Relaxed structures from a DFT study of O on N's site at the threading edge (a-type) dislocation in GaN (P63mc)

They can include metastable forms and reference structures, such as a clean host or a free molecule. Learned potentials proposed many of the starting structures, and made any amorphous part.

The defect in the dipole's cell (Ga340N339O), relaxed in r2SCAN:
680
Lattice="27.1054 0 -0.0001 1.511 27.6512 -0.0001 0 0 10.3674" pbc="T T T"
Ga 19.522 7.013 -0.001
Ga 17.972 9.807 0.005
Ga 21.074 9.772 0.006
Ga 14.908 9.943 0.002
Ga 24.166 9.85 0.005
Ga 27.197 10.043 0.002
Ga 11.894 10.13 0
Ga 19.515 12.539 0.012
Ga 22.583 12.561 0.012
Ga 16.491 12.692 0.007
Ga 25.594 12.763 0.006
Ga 13.498 12.896 0.002
Ga 1.447 13.056 0.001
Ga 10.525 13.124 0
Ga 4.453 13.265 -0.001
Ga 21.038 15.197 0.039
Ga 18.04 15.419 0.02
Ga 24.031 15.463 0.021
Ga 15.073 15.663 0.006
Ga 26.986 15.765 0.006
Ga 12.078 15.864 0.003
Ga 2.897 15.974 0.003
Ga 9.046 16.016 0.002
Ga 5.969 16.056 0.001
Ga 19.606 18.144 0.035
Ga 22.456 18.162 0.037
Ga 16.73 18.416 0.008
Ga 25.33 18.477 0.009
Ga 13.703 18.607 0.004
Ga 1.268 18.684 0.004
Ga 10.625 18.748 0.002
Ga 4.376 18.796 0.002
Ga 7.507 18.817 0.001
Ga 18.837 21.125 0.006
Ga 23.222 21.148 0.005
Ga 15.572 21.29 0
Ga 26.503 21.336 0
Ga 21.031 23.704 0.005
Ga 17.522 23.901 0.002
Ga 24.549 23.92 0.002
N 5.211 7.797 1.95
N 17.978 9.822 1.949
N 21.077 9.785 1.949
N 24.169 9.864 1.948
N 14.906 9.958 1.949
N 11.878 10.148 1.945
N 27.21 10.057 1.944
N 3.034 10.378 1.924
N 8.943 10.421 1.924
N 5.988 10.651 1.9
N 19.527 12.568 1.945
N 22.571 12.59 1.945
N 16.504 12.708 1.947
N 25.581 12.778 1.945
N 13.509 12.918 1.947
N 1.435 13.069 1.939
N 10.533 13.138 1.939
N 4.437 13.295 1.93
N 7.526 13.316 1.93
N 21.036 15.305 1.93
N 18.047 15.43 1.948
N 24.021 15.472 1.947
N 15.085 15.685 1.948
N 26.972 15.782 1.945
N 12.088 15.881 1.944
N 2.885 15.99 1.941
N 9.058 16.032 1.941
N 5.969 16.07 1.94
N 19.581 18.1 1.924
N 22.478 18.117 1.924
N 16.699 18.436 1.944
N 25.358 18.493 1.944
N 13.688 18.62 1.946
N 1.281 18.694 1.944
N 4.381 18.801 1.945
N 7.51 18.821 1.945
N 10.624 18.757 1.945
N 18.59 21.149 1.934
N 23.463 21.169 1.934
N 15.492 21.297 1.95
N 26.578 21.339 1.949
N 19.521 1.534 1.96
N 16.192 1.59 1.961
N 22.858 1.577 1.961
N 12.818 1.748 1.961
N 26.25 1.728 1.96
N 2.559 1.91 1.963
N 9.422 1.925 1.963
N 5.994 2.087 1.97
N 17.882 4.282 1.957
N 21.164 4.268 1.957
N 24.472 4.339 1.958
N 14.587 4.375 1.958
N 0.729 4.497 1.96
N 11.243 4.538 1.961
N 4.166 4.708 1.968
N 7.819 4.728 1.969
N 19.524 7.014 1.954
N 22.733 7.035 1.954
N 16.323 7.079 1.954
N 25.954 7.148 1.954
N 13.121 7.216 1.954
N 2.092 7.363 1.951
N 9.893 7.416 1.951
N 6.78 7.809 1.95
N 12.316 21.446 1.951
N 2.677 21.482 1.951
N 5.898 21.55 1.951
N 9.114 21.536 1.951
N 21.031 23.637 1.98
N 17.511 23.884 1.966
N 24.559 23.898 1.966
N 14.136 24.061 1.958
N 27.956 24.079 1.958
N 4.198 24.222 1.957
N 10.808 24.21 1.957
N 7.507 24.267 1.957
N 19.35 26.462 1.967
N 22.715 26.462 1.967
N 15.939 26.637 1.962
N 26.141 26.636 1.962
N 2.442 26.813 1.96
N 12.554 26.814 1.96
N 5.83 26.967 1.962
N 9.18 26.967 1.962
Ga 19.915 19.945 2.515
Ga 22.14 19.962 2.514
Ga 17.849 0.676 2.587
Ga 21.193 0.674 2.588
Ga 14.471 0.829 2.589
Ga 24.586 0.825 2.589
Ga 0.888 1.001 2.59
Ga 11.084 1.004 2.589
Ga 4.308 1.171 2.587
Ga 7.68 1.173 2.587
Ga 16.216 3.439 2.589
Ga 19.52 3.381 2.589
Ga 22.831 3.423 2.589
Ga 12.88 3.588 2.589
Ga 26.186 3.565 2.589
Ga 2.483 3.75 2.593
Ga 9.498 3.768 2.592
Ga 5.995 3.966 2.594
Ga 17.907 6.122 2.592
Ga 21.135 6.107 2.592
Ga 14.685 6.217 2.59
Ga 24.374 6.176 2.591
Ga 0.529 6.331 2.589
Ga 11.448 6.377 2.589
Ga 3.819 6.529 2.59
Ga 8.175 6.551 2.591
Ga 19.519 8.847 2.597
Ga 16.4 8.916 2.596
Ga 22.65 8.867 2.597
Ga 25.758 8.979 2.597
Ga 13.322 9.056 2.595
Ga 1.702 9.185 2.596
Ga 10.29 9.245 2.595
Ga 4.611 9.552 2.589
Ga 7.378 9.569 2.588
Ga 17.976 11.647 2.6
Ga 21.057 11.606 2.602
Ga 24.134 11.689 2.6
Ga 14.941 11.797 2.597
Ga 27.155 11.894 2.595
Ga 11.944 11.997 2.593
Ga 3.009 12.196 2.592
Ga 8.972 12.24 2.591
Ga 5.989 12.406 2.591
Ga 19.505 14.375 2.609
Ga 22.581 14.396 2.609
Ga 16.491 14.535 2.6
Ga 25.59 14.603 2.6
Ga 13.52 14.764 2.594
Ga 1.442 14.897 2.594
Ga 10.527 14.969 2.592
Ga 4.448 15.098 2.594
Ga 7.507 15.12 2.593
Ga 21.036 17.09 2.61
Ga 18.05 17.246 2.601
Ga 24.021 17.287 2.602
Ga 15.127 17.532 2.595
Ga 26.94 17.619 2.596
Ga 12.114 17.719 2.592
Ga 2.862 17.814 2.593
Ga 5.952 17.891 2.592
Ga 9.052 17.857 2.592
Ga 16.979 20.267 2.592
Ga 25.085 20.316 2.592
Ga 1.119 20.52 2.588
Ga 13.856 20.456 2.587
Ga 4.308 20.63 2.588
Ga 10.691 20.59 2.588
Ga 7.504 20.652 2.588
Ga 19.158 22.924 2.592
Ga 22.907 22.942 2.592
Ga 15.759 23.124 2.584
Ga 26.319 23.161 2.585
Ga 2.563 23.314 2.586
Ga 12.431 23.281 2.585
Ga 5.865 23.386 2.587
Ga 9.144 23.373 2.587
Ga 21.031 25.55 2.586
Ga 17.598 25.723 2.588
Ga 24.473 25.735 2.588
Ga 14.204 25.898 2.587
Ga 27.886 25.914 2.588
Ga 4.168 26.064 2.587
Ga 7.506 26.113 2.586
Ga 10.836 26.054 2.587
N 19.519 3.399 4.55
N 22.828 3.445 4.55
N 16.218 3.457 4.55
N 12.889 3.604 4.55
N 26.176 3.587 4.55
N 17.912 6.13 4.545
N 21.128 6.117 4.545
N 14.71 6.219 4.543
N 24.348 6.184 4.543
N 0.447 6.325 4.539
N 11.534 6.366 4.539
N 3.561 6.492 4.519
N 8.438 6.512 4.52
N 19.516 8.846 4.541
N 16.403 8.909 4.54
N 22.643 8.866 4.54
N 13.341 9.044 4.537
N 25.741 8.972 4.537
N 1.662 9.168 4.531
N 10.333 9.225 4.532
N 4.539 9.539 4.5
N 7.453 9.556 4.501
N 17.969 11.635 4.539
N 21.056 11.598 4.54
N 24.139 11.677 4.538
N 14.938 11.784 4.538
N 27.158 11.882 4.535
N 11.942 11.979 4.536
N 3.004 12.193 4.524
N 8.979 12.235 4.524
N 5.989 12.371 4.511
N 19.502 14.353 4.538
N 22.585 14.374 4.538
N 16.494 14.528 4.538
N 25.59 14.597 4.537
N 13.517 14.747 4.538
N 1.444 14.888 4.533
N 10.523 14.958 4.533
N 4.453 15.082 4.528
N 7.5 15.103 4.528
N 21.038 17.015 4.523
N 18.085 17.247 4.529
N 23.989 17.29 4.529
N 15.149 17.517 4.54
N 26.92 17.609 4.538
N 12.12 17.707 4.539
N 2.855 17.804 4.537
N 9.049 17.847 4.537
N 5.948 17.884 4.536
N 17.133 20.248 4.548
N 24.935 20.301 4.548
N 13.905 20.448 4.547
N 28.177 20.518 4.546
N 4.293 20.632 4.544
N 10.703 20.588 4.545
N 7.502 20.653 4.544
N 2.555 23.328 4.55
N 5.862 23.398 4.548
N 9.144 23.384 4.548
N 17.846 0.699 4.555
N 21.196 0.7 4.555
N 14.471 0.852 4.552
N 24.585 0.854 4.552
N 0.886 1.03 4.553
N 11.086 1.028 4.553
N 4.312 1.204 4.558
N 7.676 1.204 4.558
N 2.468 3.767 4.557
N 9.514 3.781 4.557
N 5.995 4.028 4.569
N 20.244 19.856 4.56
N 21.816 19.867 4.56
N 19.204 22.937 4.563
N 22.862 22.957 4.563
N 15.781 23.127 4.554
N 26.299 23.168 4.553
N 12.438 23.291 4.55
N 21.032 25.578 4.562
N 17.603 25.741 4.555
N 24.468 25.756 4.555
N 14.207 25.918 4.552
N 27.883 25.939 4.552
N 4.169 26.09 4.552
N 7.505 26.132 4.551
N 10.833 26.076 4.553
Ga 4.885 7.713 5.084
Ga 7.111 7.729 5.085
Ga 16.188 1.614 5.179
Ga 19.52 1.554 5.179
Ga 22.86 1.603 5.179
Ga 12.819 1.77 5.179
Ga 26.248 1.754 5.18
Ga 2.555 1.934 5.179
Ga 9.426 1.946 5.179
Ga 5.995 2.121 5.176
Ga 17.881 4.292 5.179
Ga 21.162 4.28 5.179
Ga 14.591 4.385 5.177
Ga 24.465 4.353 5.178
Ga 0.711 4.508 5.175
Ga 11.262 4.544 5.174
Ga 4.122 4.732 5.181
Ga 7.867 4.75 5.181
Ga 19.522 7.012 5.182
Ga 22.72 7.034 5.182
Ga 16.333 7.074 5.181
Ga 25.911 7.144 5.179
Ga 13.166 7.209 5.178
Ga 1.946 7.35 5.178
Ga 10.042 7.4 5.178
Ga 17.972 9.805 5.188
Ga 21.074 9.77 5.189
Ga 24.167 9.848 5.188
Ga 14.908 9.943 5.186
Ga 27.197 10.043 5.186
Ga 11.894 10.13 5.184
Ga 3.014 10.374 5.179
Ga 8.968 10.415 5.178
Ga 5.99 10.574 5.167
Ga 19.517 12.539 5.194
Ga 22.581 12.561 5.194
Ga 16.492 12.692 5.189
Ga 25.592 12.763 5.189
Ga 13.498 12.897 5.185
Ga 1.447 13.056 5.184
Ga 10.525 13.124 5.184
Ga 4.453 13.265 5.183
Ga 7.514 13.286 5.182
Ga 21.038 15.253 5.2
Ga 18.046 15.423 5.192
Ga 24.025 15.467 5.192
Ga 15.074 15.666 5.188
Ga 26.985 15.768 5.188
Ga 12.078 15.865 5.186
Ga 2.898 15.974 5.186
Ga 9.046 16.016 5.185
Ga 5.97 16.056 5.185
Ga 19.639 18.104 5.191
Ga 22.423 18.121 5.191
Ga 16.726 18.422 5.193
Ga 25.334 18.483 5.193
Ga 13.698 18.608 5.187
Ga 1.273 18.686 5.188
Ga 10.623 18.749 5.186
Ga 4.378 18.797 5.185
Ga 7.507 18.817 5.185
Ga 18.839 21.124 5.188
Ga 23.219 21.146 5.187
Ga 15.57 21.292 5.183
Ga 26.504 21.338 5.183
Ga 2.656 21.491 5.182
Ga 9.117 21.543 5.182
Ga 12.337 21.45 5.182
Ga 5.892 21.559 5.182
Ga 21.031 23.704 5.187
Ga 17.522 23.902 5.185
Ga 24.549 23.921 5.186
Ga 14.141 24.08 5.181
Ga 27.95 24.104 5.181
Ga 4.198 24.244 5.18
Ga 10.807 24.229 5.18
Ga 7.506 24.286 5.18
Ga 19.345 26.495 5.179
Ga 22.719 26.497 5.179
Ga 15.939 26.664 5.181
Ga 26.141 26.668 5.182
Ga 2.443 26.843 5.18
Ga 12.553 26.84 5.18
Ga 5.834 26.994 5.179
Ga 9.175 26.993 5.179
N 19.521 1.534 7.144
N 16.192 1.59 7.145
N 22.858 1.577 7.145
N 12.818 1.748 7.144
N 26.25 1.728 7.144
N 2.559 1.91 7.147
N 9.422 1.925 7.147
N 17.881 4.282 7.141
N 21.164 4.268 7.141
N 24.472 4.338 7.142
N 14.586 4.375 7.142
N 0.729 4.497 7.144
N 11.243 4.538 7.145
N 19.524 7.014 7.138
N 22.733 7.035 7.138
N 16.323 7.078 7.138
N 25.954 7.148 7.138
N 13.121 7.216 7.138
N 2.092 7.363 7.135
N 9.893 7.416 7.135
N 5.211 7.797 7.134
N 6.78 7.809 7.134
N 17.977 9.82 7.133
N 21.077 9.784 7.134
N 24.169 9.862 7.132
N 14.906 9.958 7.132
N 11.878 10.148 7.129
N 27.21 10.056 7.128
N 3.034 10.378 7.108
N 8.943 10.421 7.107
N 5.988 10.651 7.084
N 19.526 12.564 7.131
N 22.572 12.585 7.13
N 16.503 12.708 7.131
N 25.581 12.777 7.128
N 13.509 12.918 7.13
N 1.435 13.068 7.123
N 10.533 13.138 7.122
N 4.437 13.295 7.114
N 7.526 13.316 7.114
N 21.037 15.293 7.139
N 18.046 15.43 7.126
N 24.023 15.473 7.125
N 15.083 15.685 7.132
N 26.973 15.783 7.129
N 12.088 15.881 7.128
N 2.885 15.991 7.124
N 9.058 16.033 7.124
N 5.969 16.07 7.124
N 19.57 18.109 7.12
N 22.49 18.126 7.12
N 16.694 18.438 7.132
N 25.362 18.495 7.131
N 13.685 18.621 7.13
N 1.284 18.694 7.129
N 4.382 18.801 7.129
N 7.51 18.821 7.129
N 10.623 18.757 7.129
N 18.587 21.152 7.119
N 23.466 21.172 7.118
N 15.492 21.298 7.134
N 26.579 21.339 7.133
N 12.316 21.446 7.135
N 2.677 21.482 7.135
N 5.898 21.55 7.135
N 9.114 21.536 7.135
N 24.559 23.899 7.15
N 14.136 24.061 7.142
N 27.956 24.08 7.142
N 4.198 24.222 7.141
N 10.808 24.21 7.141
N 7.507 24.267 7.141
N 15.939 26.638 7.146
N 26.141 26.637 7.145
N 2.442 26.813 7.144
N 12.554 26.814 7.144
N 5.83 26.967 7.146
N 9.18 26.967 7.146
N 5.994 2.087 7.153
N 4.166 4.708 7.152
N 7.819 4.728 7.153
N 21.031 23.637 7.163
N 17.511 23.885 7.15
N 19.35 26.462 7.15
N 22.715 26.462 7.15
Ga 21.036 17.091 7.691
Ga 19.914 19.948 7.681
Ga 22.141 19.964 7.68
Ga 17.849 0.676 7.771
Ga 21.193 0.674 7.771
Ga 14.471 0.829 7.772
Ga 24.586 0.825 7.772
Ga 0.888 1.001 7.773
Ga 11.084 1.005 7.773
Ga 4.308 1.171 7.771
Ga 7.68 1.173 7.771
Ga 16.216 3.439 7.772
Ga 19.52 3.381 7.773
Ga 22.831 3.423 7.773
Ga 12.88 3.588 7.772
Ga 26.186 3.565 7.773
Ga 2.483 3.75 7.777
Ga 9.498 3.768 7.776
Ga 5.995 3.966 7.777
Ga 17.907 6.122 7.775
Ga 21.135 6.106 7.775
Ga 14.684 6.216 7.774
Ga 24.374 6.176 7.775
Ga 0.53 6.331 7.773
Ga 11.448 6.377 7.772
Ga 3.819 6.529 7.774
Ga 8.175 6.551 7.775
Ga 19.518 8.847 7.781
Ga 16.399 8.915 7.78
Ga 22.65 8.867 7.781
Ga 25.759 8.979 7.78
Ga 13.322 9.056 7.779
Ga 1.702 9.184 7.78
Ga 10.29 9.245 7.779
Ga 4.611 9.552 7.772
Ga 7.378 9.569 7.772
Ga 17.974 11.645 7.782
Ga 21.057 11.604 7.784
Ga 24.136 11.687 7.782
Ga 14.941 11.797 7.78
Ga 27.156 11.894 7.778
Ga 11.944 11.997 7.776
Ga 3.01 12.196 7.776
Ga 8.972 12.24 7.775
Ga 5.989 12.406 7.775
Ga 19.499 14.37 7.782
Ga 22.587 14.391 7.782
Ga 16.49 14.536 7.78
Ga 25.591 14.603 7.779
Ga 13.519 14.764 7.777
Ga 1.443 14.897 7.777
Ga 10.527 14.969 7.776
Ga 4.448 15.098 7.778
Ga 7.507 15.12 7.777
Ga 18.044 17.244 7.776
Ga 24.026 17.286 7.777
Ga 15.124 17.532 7.776
Ga 26.943 17.618 7.777
Ga 12.112 17.719 7.776
Ga 2.863 17.814 7.777
Ga 5.953 17.891 7.776
Ga 9.051 17.857 7.776
Ga 16.978 20.267 7.774
Ga 25.085 20.317 7.774
Ga 1.119 20.521 7.771
Ga 13.856 20.456 7.77
Ga 4.308 20.63 7.772
Ga 10.69 20.59 7.772
Ga 7.504 20.652 7.772
Ga 19.157 22.925 7.774
Ga 22.907 22.943 7.773
Ga 15.759 23.124 7.767
Ga 26.32 23.161 7.768
Ga 2.563 23.314 7.77
Ga 12.431 23.281 7.769
Ga 5.865 23.386 7.77
Ga 9.143 23.373 7.77
Ga 21.031 25.549 7.769
Ga 17.598 25.723 7.771
Ga 24.473 25.735 7.771
Ga 14.204 25.899 7.771
Ga 27.886 25.914 7.771
Ga 4.168 26.064 7.771
Ga 7.506 26.113 7.77
Ga 10.836 26.054 7.77
N 17.846 0.699 9.739
N 21.196 0.699 9.738
N 14.471 0.852 9.736
N 24.584 0.853 9.736
N 0.886 1.029 9.737
N 11.086 1.028 9.737
N 4.312 1.204 9.741
N 7.676 1.204 9.742
N 19.519 3.399 9.734
N 22.828 3.445 9.733
N 16.218 3.457 9.733
N 12.89 3.604 9.734
N 26.176 3.587 9.733
N 2.468 3.767 9.741
N 9.514 3.781 9.741
N 17.913 6.131 9.729
N 21.128 6.118 9.729
N 14.711 6.22 9.727
N 24.348 6.185 9.727
N 0.446 6.326 9.723
N 11.534 6.366 9.723
N 3.561 6.492 9.703
N 8.438 6.512 9.704
N 19.517 8.849 9.725
N 16.404 8.911 9.723
N 22.643 8.868 9.724
N 13.341 9.044 9.721
N 25.74 8.973 9.721
N 1.662 9.168 9.715
N 10.333 9.225 9.716
N 4.539 9.539 9.684
N 7.453 9.556 9.684
N 17.97 11.639 9.722
N 21.056 11.604 9.724
N 24.138 11.682 9.721
N 14.938 11.784 9.721
N 27.158 11.883 9.719
N 11.942 11.979 9.72
N 3.004 12.192 9.707
N 8.979 12.235 9.707
N 5.989 12.371 9.695
N 19.501 14.368 9.716
N 22.585 14.39 9.716
N 16.495 14.529 9.72
N 25.588 14.598 9.719
N 13.517 14.746 9.722
N 1.444 14.888 9.716
N 10.523 14.958 9.717
N 4.453 15.082 9.712
N 7.5 15.103 9.712
O 21.038 17.02 9.693
N 18.116 17.239 9.71
N 23.958 17.281 9.71
N 15.159 17.513 9.723
N 26.91 17.605 9.721
N 12.124 17.707 9.723
N 2.851 17.804 9.721
N 9.05 17.847 9.721
N 5.947 17.884 9.72
N 20.247 19.836 9.734
N 21.811 19.848 9.734
N 17.138 20.241 9.732
N 24.93 20.295 9.731
N 13.907 20.447 9.731
N 28.175 20.516 9.73
N 4.292 20.631 9.728
N 10.704 20.587 9.728
N 7.502 20.653 9.727
N 19.207 22.932 9.746
N 22.86 22.952 9.746
N 15.783 23.124 9.738
N 26.297 23.165 9.737
N 2.554 23.327 9.733
N 12.439 23.29 9.734
N 5.862 23.398 9.732
N 9.144 23.384 9.732
N 21.032 25.577 9.746
N 17.603 25.739 9.739
N 24.468 25.755 9.739
N 14.208 25.917 9.736
N 27.882 25.938 9.736
N 4.169 26.089 9.736
N 7.505 26.132 9.735
N 10.834 26.075 9.736
N 5.995 4.028 9.753
Ga 4.885 7.713 10.268
Ga 7.111 7.729 10.269
Ga 16.188 1.614 10.363
Ga 19.52 1.554 10.363
Ga 22.86 1.604 10.363
Ga 12.819 1.769 10.363
Ga 26.248 1.754 10.363
Ga 2.555 1.934 10.363
Ga 9.426 1.946 10.363
Ga 5.995 2.121 10.36
Ga 17.881 4.293 10.363
Ga 21.162 4.28 10.363
Ga 14.592 4.385 10.361
Ga 24.465 4.353 10.362
Ga 0.71 4.508 10.359
Ga 11.262 4.544 10.358
Ga 4.121 4.732 10.364
Ga 7.867 4.75 10.365
Ga 22.72 7.035 10.366
Ga 16.333 7.075 10.365
Ga 25.911 7.145 10.363
Ga 13.166 7.209 10.361
Ga 1.946 7.35 10.362
Ga 10.042 7.4 10.362
Ga 3.014 10.374 10.363
Ga 8.968 10.415 10.362
Ga 5.99 10.574 10.35
Ga 7.514 13.286 10.366
Ga 12.338 21.449 10.366
Ga 2.654 21.49 10.366
Ga 9.117 21.543 10.366
Ga 5.892 21.559 10.365
Ga 14.142 24.079 10.365
Ga 27.95 24.102 10.365
Ga 4.197 24.244 10.364
Ga 10.807 24.228 10.364
Ga 7.506 24.285 10.364
Ga 19.345 26.495 10.363
Ga 22.719 26.497 10.363
Ga 15.939 26.664 10.365
Ga 26.141 26.668 10.365
Ga 2.443 26.843 10.364
Ga 12.553 26.839 10.364
Ga 5.834 26.994 10.362
Ga 9.175 26.992 10.362
